Relaxed structures: R-3m NaInS2(10-11) on C2/c SrSiO3(100)

6 cells of NaInS2(10-11) on 2 of SrSiO3(100), with [01-1-1] along [010]; the film is strained by +3.4% and −1.5% in the plane and −0.3% along its normal. The learned potential PET-MAD placed the film on the substrate, for up to three pairs of terminations. DFT then relaxed up to 6 Å on each side of the interface, with the rest of the substrate held and the rest of the film rigid, and the same atoms of each slab alone.

The interface (36 In, 36 Na, 144 O, 72 S, 48 Si and 48 Sr atoms), relaxed in r2SCAN+rVV10:
384
Lattice="7.1194 0 0 0 21.7555 0 0 0 56" pbc="T T F"
Sr 5.67 2.992 6.673
Sr 5.67 13.87 6.673
O 6.206 7.157 6.841
O 6.206 18.034 6.841
O 0.709 1.945 6.881
O 0.709 12.823 6.881
Si 0.362 0.789 7.942
O 6.585 4.634 7.934
Si 6.876 6.24 7.909
Si 0.362 11.666 7.942
O 6.585 15.511 7.934
Si 6.876 17.118 7.909
O 5.779 0.897 8.032
O 0.664 10.13 7.96
O 5.779 11.775 8.032
O 0.664 21.007 7.96
O 1.413 6.303 8.107
O 1.413 17.181 8.107
Sr 5.413 8.992 8.312
Sr 5.413 19.869 8.312
O 4.064 2.702 8.597
Sr 1.811 3.714 8.564
O 4.064 13.58 8.597
Sr 1.811 14.592 8.564
O 3.287 8.087 8.991
O 3.287 18.965 8.991
Si 4.756 1.405 9.259
Si 2.422 6.818 9.329
Si 4.756 12.283 9.259
Si 2.422 17.696 9.329
O 0.947 1.409 9.393
O 6.258 6.758 9.394
O 0.947 12.286 9.393
O 6.258 17.636 9.394
O 4.009 0.137 9.821
O 4.009 11.015 9.821
O 3.092 5.458 9.877
O 3.092 16.335 9.877
Sr 1.895 9.872 10.231
Sr 1.895 20.75 10.231
Sr 5.306 4.573 10.384
Sr 5.306 15.45 10.384
O 5.733 1.956 10.491
O 5.733 12.834 10.491
O 1.4 7.297 10.584
O 1.4 18.174 10.584
Si 0.261 1.991 10.791
O 0.652 3.54 10.835
Si 6.873 7.415 10.789
O 6.493 8.963 10.788
Si 0.261 12.869 10.791
O 0.652 14.418 10.835
Si 6.873 18.293 10.789
O 6.493 19.841 10.788
O 0.564 0.951 11.945
O 6.486 6.378 11.939
O 0.564 11.829 11.945
O 6.486 17.256 11.939
Sr 1.78 5.245 12.208
Sr 5.34 10.683 12.208
Sr 1.78 16.122 12.208
Sr 5.34 21.561 12.208
O 4.236 4.111 12.517
O 2.884 9.55 12.517
O 4.236 14.989 12.517
O 2.884 20.427 12.517
O 4.216 1.493 13.616
Si 3.863 3.049 13.645
O 2.903 6.932 13.616
Si 3.256 8.488 13.645
O 4.216 12.371 13.616
Si 3.863 13.927 13.645
O 2.903 17.809 13.616
Si 3.256 19.366 13.645
O 2.208 3.151 13.841
O 4.912 8.59 13.841
O 2.208 14.029 13.841
O 4.912 19.468 13.841
Sr 1.718 0.532 14.077
Sr 5.401 5.971 14.077
Sr 1.718 11.41 14.077
Sr 5.401 16.849 14.077
O 0.46 4.958 14.527
O 6.659 10.397 14.527
O 0.46 15.836 14.527
O 6.659 21.275 14.527
Si 1.192 3.652 15.067
O 4.501 3.652 15.067
O 2.618 9.091 15.067
Si 5.928 9.091 15.067
Si 1.192 14.53 15.067
O 4.501 14.53 15.067
O 2.618 19.968 15.067
Si 5.928 19.968 15.067
O 0.46 2.345 15.607
O 6.659 7.784 15.607
O 0.46 13.223 15.607
O 6.659 18.662 15.607
Sr 5.401 1.332 16.056
Sr 1.718 6.771 16.056
Sr 5.401 12.21 16.056
Sr 1.718 17.649 16.056
O 2.208 4.153 16.293
O 4.912 9.591 16.293
O 2.208 15.03 16.293
O 4.912 20.469 16.293
O 2.903 0.372 16.518
Si 3.863 4.255 16.489
O 4.216 5.811 16.518
Si 3.256 9.694 16.489
O 2.903 11.249 16.518
Si 3.863 15.132 16.489
O 4.216 16.688 16.518
Si 3.256 20.571 16.489
O 4.236 3.193 17.617
O 2.884 8.632 17.617
O 4.236 14.07 17.617
O 2.884 19.509 17.617
Sr 1.78 2.059 17.925
Sr 5.34 7.498 17.925
Sr 1.78 12.937 17.925
Sr 5.34 18.375 17.925
O 6.443 0.925 18.234
O 0.676 6.364 18.234
O 6.443 11.803 18.234
O 0.676 17.242 18.234
O 0.657 3.746 19.333
O 6.463 9.185 19.333
O 0.657 14.624 19.333
O 6.463 20.063 19.333
Si 0.303 5.302 19.362
Si 6.816 10.741 19.362
Si 0.303 16.18 19.362
Si 6.816 21.619 19.362
O 5.767 5.404 19.558
O 1.352 10.843 19.558
O 5.767 16.282 19.558
O 1.352 21.721 19.558
Sr 5.278 2.785 19.795
Sr 1.841 8.224 19.795
Sr 5.278 13.663 19.795
Sr 1.841 19.102 19.795
O 3.1 1.773 20.244
O 4.02 7.212 20.244
O 3.1 12.65 20.244
O 4.02 18.089 20.244
Si 2.368 0.466 20.784
O 6.178 0.466 20.784
O 0.942 5.905 20.784
Si 4.751 5.905 20.784
Si 2.368 11.344 20.784
O 6.178 11.344 20.784
O 0.942 16.783 20.784
Si 4.751 16.783 20.784
O 4.02 4.599 21.324
O 3.1 10.037 21.324
O 4.02 15.476 21.324
O 3.1 20.915 21.324
Sr 1.841 3.586 21.774
Sr 5.278 9.025 21.774
Sr 1.841 14.464 21.774
Sr 5.278 19.902 21.774
O 1.352 0.967 22.01
O 5.767 6.406 22.01
O 1.352 11.845 22.01
O 5.767 17.284 22.01
Si 6.816 1.069 22.206
O 6.463 2.625 22.235
Si 0.303 6.508 22.206
O 0.657 8.064 22.235
Si 6.816 11.947 22.206
O 6.463 13.503 22.235
Si 0.303 17.386 22.206
O 0.657 18.942 22.235
O 6.443 0.007 23.334
O 0.676 5.446 23.334
O 6.443 10.885 23.334
O 0.676 16.324 23.334
Sr 5.34 4.312 23.643
Sr 1.78 9.751 23.643
Sr 5.34 15.19 23.643
Sr 1.78 20.629 23.643
O 4.107 19.481 23.762
O 2.949 3.174 23.944
O 2.925 14.033 23.922
O 4.217 8.604 24.062
Si 3.861 18.45 24.929
O 2.958 11.417 25.036
O 4.255 16.904 24.968
O 2.923 0.592 25.11
Si 3.287 2.153 25.117
O 4.208 6.002 25.125
Si 3.308 12.968 25.052
Si 3.824 7.551 25.193
O 4.965 13.102 25.235
O 2.215 18.505 25.221
O 4.935 2.237 25.391
O 2.165 7.622 25.386
Sr 1.811 15.859 25.435
Sr 1.641 5.06 25.549
Sr 5.398 10.468 25.564
Sr 5.509 21.488 25.574
O 6.742 14.897 25.882
O 0.413 9.444 25.963
O 0.527 20.372 25.994
O 6.556 4.112 26.181
O 4.616 19.12 26.245
Si 6.026 13.575 26.438
O 2.586 2.771 26.496
O 2.693 13.597 26.462
Si 1.281 19.059 26.476
Si 1.124 8.174 26.576
Si 5.864 2.759 26.693
O 4.41 8.116 26.668
O 6.766 12.263 26.915
O 0.591 17.77 27.118
O 6.778 1.547 27.18
O 0.372 6.879 27.152
Sr 5.517 16.718 27.244
Sr 1.88 0.475 27.46
Sr 5.261 5.845 27.559
O 2.396 19.585 27.598
Sr 1.741 11.417 27.75
O 5.06 14.128 27.674
O 3.129 15.785 27.742
Si 4.069 19.657 27.715
O 2.097 8.701 27.833
O 4.747 3.194 27.86
O 2.826 5.003 27.897
Si 3.397 14.202 27.859
O 4.421 21.184 27.894
Si 3.092 3.416 27.971
Si 3.758 8.757 28.08
O 4.155 10.288 28.118
O 4.579 18.541 28.736
Na 5.074 12.11 29.03
O 2.982 13.198 28.99
Sr 2.309 17.512 29.044
O 2.28 2.603 29.07
O 3.98 7.643 29.235
Sr 1.644 6.606 29.365
Na 7.051 2.541 29.646
Na 5.205 20.412 30.15
S 5.588 4.878 30.592
S 0.243 12.144 30.617
S 6.832 8.48 30.805
S 1.282 15.805 30.907
S 4.506 1.225 30.96
S 2.551 19.576 30.998
In 4.769 7.175 31.4
In 3.591 3.455 31.599
In 2.502 0.057 31.906
In 5.854 10.591 31.872
In 6.679 14.248 31.916
S 2.474 5.698 32.141
In 0.603 17.943 32.082
S 1.205 2.113 32.377
S 3.636 9.341 32.376
S 4.589 12.912 32.595
S 5.577 16.53 32.637
S 6.671 20.138 32.599
Na 2.063 11.687 32.865
Na 6.976 4.545 33.086
Na 3.11 15.251 33.112
Na 1.049 8.05 33.21
Na 5.827 0.896 33.324
Na 4.263 18.884 33.301
S 4.296 3.184 34.115
S 5.482 6.754 34.064
S 6.749 10.357 34.206
S 0.715 13.956 34.162
S 1.849 17.609 34.23
S 3.056 21.271 34.275
In 3.39 5.455 34.923
In 4.511 9.037 34.901
In 2.116 1.843 34.963
In 5.634 12.647 34.972
In 6.782 16.252 34.991
In 0.835 19.929 34.954
S 7.074 0.452 35.781
S 1.141 4.077 35.781
S 2.327 7.703 35.781
S 3.514 11.329 35.781
S 4.7 14.955 35.781
S 5.887 18.581 35.781
Na 5.696 2.765 36.565
Na 6.883 6.391 36.565
Na 0.95 10.017 36.565
Na 2.137 13.643 36.565
Na 3.323 17.269 36.565
Na 4.51 20.895 36.565
S 3.133 1.45 37.353
S 4.319 5.076 37.353
S 5.506 8.702 37.353
S 6.693 12.328 37.353
S 0.76 15.954 37.353
S 1.946 19.58 37.353
In 0.981 0.12 38.187
In 2.167 3.746 38.187
In 3.354 7.372 38.187
In 4.54 10.998 38.187
In 5.727 14.624 38.187
In 6.913 18.25 38.187
S 0.014 2.413 39.024
S 1.2 6.039 39.024
S 2.387 9.665 39.024
S 3.574 13.29 39.024
S 4.76 16.916 39.024
S 5.947 20.542 39.024
Na 4.569 1.1 39.808
Na 5.756 4.726 39.808
Na 6.942 8.352 39.808
Na 1.01 11.978 39.808
Na 2.196 15.604 39.808
Na 3.383 19.23 39.808
S 3.192 3.412 40.597
S 4.379 7.037 40.597
S 5.566 10.663 40.597
S 6.752 14.289 40.597
S 0.819 17.915 40.597
S 2.006 21.541 40.597
In 1.04 2.081 41.43
In 2.227 5.707 41.43
In 3.413 9.333 41.43
In 4.6 12.959 41.43
In 5.786 16.585 41.43
In 6.973 20.211 41.43
S 6.006 0.748 42.268
S 0.073 4.374 42.268
S 1.26 8 42.268
S 2.446 11.626 42.268
S 3.633 15.252 42.268
S 4.82 18.878 42.268
Na 4.629 3.062 43.052
Na 5.816 6.687 43.052
Na 7.002 10.313 43.052
Na 1.069 13.939 43.052
Na 2.256 17.565 43.052
Na 3.442 21.191 43.052
S 2.066 1.747 43.84
S 3.252 5.373 43.84
S 4.439 8.999 43.84
S 5.625 12.624 43.84
S 6.812 16.25 43.84
S 0.879 19.876 43.84
In 7.045 0.416 44.679
In 1.127 4.035 44.658
In 2.299 7.667 44.679
In 3.5 11.286 44.658
In 4.672 14.919 44.679
In 5.873 18.538 44.658
S 6.038 2.744 45.414
S 0.077 6.329 45.415
S 1.292 9.995 45.414
S 2.45 13.581 45.415
S 3.665 17.247 45.414
S 4.824 20.832 45.415
Na 3.448 1.369 46.432
Na 4.708 5.082 46.4
Na 5.821 8.62 46.432
Na 7.082 12.333 46.4
Na 1.075 15.872 46.432
Na 2.335 19.585 46.4
S 0.866 0.12 47.112
S 3.239 7.372 47.112
S 5.612 14.624 47.112
S 2.126 3.779 47.178
S 4.499 11.03 47.178
S 6.872 18.282 47.178
In 6.906 2.389 47.78
In 0.913 6.067 47.791
In 2.159 9.641 47.78
In 3.286 13.319 47.791
In 4.532 16.893 47.78
In 5.659 20.57 47.791
S 5.059 1.008 48.856
S 6.294 4.559 48.892
S 0.313 8.26 48.856
S 1.548 11.811 48.892
S 2.686 15.511 48.856
S 3.921 19.062 48.892
Na 3.85 3.394 49.296
Na 6.223 10.646 49.296
Na 1.476 17.898 49.296

The strained slab of R-3m NaInS2(10-11) alone (36 In, 36 Na and 72 S atoms), relaxed in r2SCAN+rVV10:
144
Lattice="7.1194 0 0 0 21.7555 0 0 0 32" pbc="T T F"
Na 6.508 2.441 6.45
Na 1.762 9.692 6.45
Na 4.134 16.944 6.45
S 4.077 1.264 6.94
S 6.45 8.516 6.94
S 1.703 15.768 6.941
S 5.301 4.826 6.96
S 0.554 12.078 6.96
S 2.928 19.33 6.96
In 3.461 3.435 8.033
In 4.694 7.016 8.026
In 5.834 10.687 8.033
In 7.066 14.267 8.026
In 1.087 17.939 8.033
In 2.32 21.519 8.026
S 1.117 2.045 8.629
S 3.491 9.297 8.63
S 5.864 16.549 8.629
S 2.38 5.703 8.702
S 4.752 12.955 8.702
S 0.006 20.207 8.702
Na 5.662 0.752 9.401
Na 6.924 4.464 9.362
Na 0.916 8.003 9.401
Na 2.177 11.715 9.363
Na 3.288 15.255 9.401
Na 4.551 18.968 9.362
S 4.33 3.081 10.396
S 5.547 6.743 10.394
S 6.704 10.333 10.396
S 0.8 13.994 10.394
S 1.957 17.585 10.396
S 3.174 21.246 10.394
In 3.326 5.408 11.134
In 5.699 12.66 11.134
In 0.953 19.912 11.134
In 2.128 1.787 11.15
In 4.502 9.039 11.151
In 6.875 16.29 11.151
S 0.003 0.451 11.972
S 1.189 4.077 11.972
S 2.376 7.703 11.972
S 3.562 11.329 11.972
S 4.749 14.955 11.972
S 5.935 18.581 11.972
Na 5.745 2.765 12.756
Na 6.931 6.391 12.756
Na 0.998 10.017 12.756
Na 2.185 13.643 12.756
Na 3.371 17.268 12.756
Na 4.558 20.894 12.756
S 3.181 1.45 13.545
S 4.368 5.076 13.545
S 5.554 8.702 13.545
S 6.741 12.328 13.545
S 0.808 15.954 13.545
S 1.995 19.58 13.545
In 1.029 0.12 14.379
In 2.215 3.746 14.379
In 3.402 7.372 14.379
In 4.588 10.998 14.379
In 5.775 14.623 14.379
In 6.962 18.25 14.379
S 0.062 2.413 15.216
S 1.249 6.038 15.216
S 2.435 9.664 15.216
S 3.622 13.29 15.216
S 4.808 16.916 15.216
S 5.995 20.542 15.216
Na 4.617 1.1 16
Na 5.804 4.726 16
Na 6.991 8.352 16
Na 1.058 11.978 16
Na 2.244 15.604 16
Na 3.431 19.23 16
S 3.241 3.411 16.788
S 4.427 7.037 16.788
S 5.614 10.663 16.788
S 6.8 14.289 16.788
S 0.868 17.915 16.788
S 2.054 21.541 16.788
In 1.088 2.081 17.622
In 2.275 5.707 17.622
In 3.462 9.333 17.622
In 4.648 12.959 17.622
In 5.835 16.585 17.622
In 7.021 20.211 17.622
S 6.054 0.748 18.459
S 0.122 4.374 18.459
S 1.308 8 18.459
S 2.495 11.626 18.459
S 3.681 15.252 18.459
S 4.868 18.877 18.459
Na 4.677 3.061 19.243
Na 5.864 6.687 19.243
Na 7.05 10.313 19.243
Na 1.117 13.939 19.243
Na 2.304 17.565 19.243
Na 3.49 21.191 19.243
S 2.114 1.747 20.032
S 3.3 5.372 20.032
S 4.487 8.998 20.032
S 5.673 12.624 20.032
S 6.86 16.25 20.032
S 0.927 19.876 20.032
In 1.175 4.034 20.85
In 3.548 11.286 20.85
In 5.921 18.538 20.85
In 7.093 0.415 20.87
In 2.347 7.667 20.87
In 4.72 14.919 20.87
S 6.086 2.743 21.606
S 0.126 6.329 21.607
S 1.34 9.995 21.606
S 2.499 13.58 21.607
S 3.713 17.247 21.606
S 4.872 20.832 21.607
Na 3.496 1.368 22.624
Na 4.757 5.081 22.592
Na 5.869 8.62 22.624
Na 0.011 12.333 22.592
Na 1.123 15.872 22.624
Na 2.384 19.585 22.592
S 0.914 0.12 23.304
S 3.287 7.372 23.304
S 5.66 14.623 23.304
S 2.174 3.779 23.37
S 4.547 11.03 23.37
S 6.92 18.282 23.37
In 6.954 2.389 23.972
In 0.961 6.066 23.983
In 2.208 9.641 23.972
In 3.334 13.318 23.983
In 4.581 16.893 23.972
In 5.708 20.57 23.983
S 5.107 1.008 25.047
S 0.361 8.259 25.047
S 2.734 15.511 25.047
S 6.342 4.559 25.083
S 1.596 11.811 25.083
S 3.969 19.062 25.083
Na 3.898 3.394 25.488
Na 6.271 10.646 25.488
Na 1.525 17.897 25.488
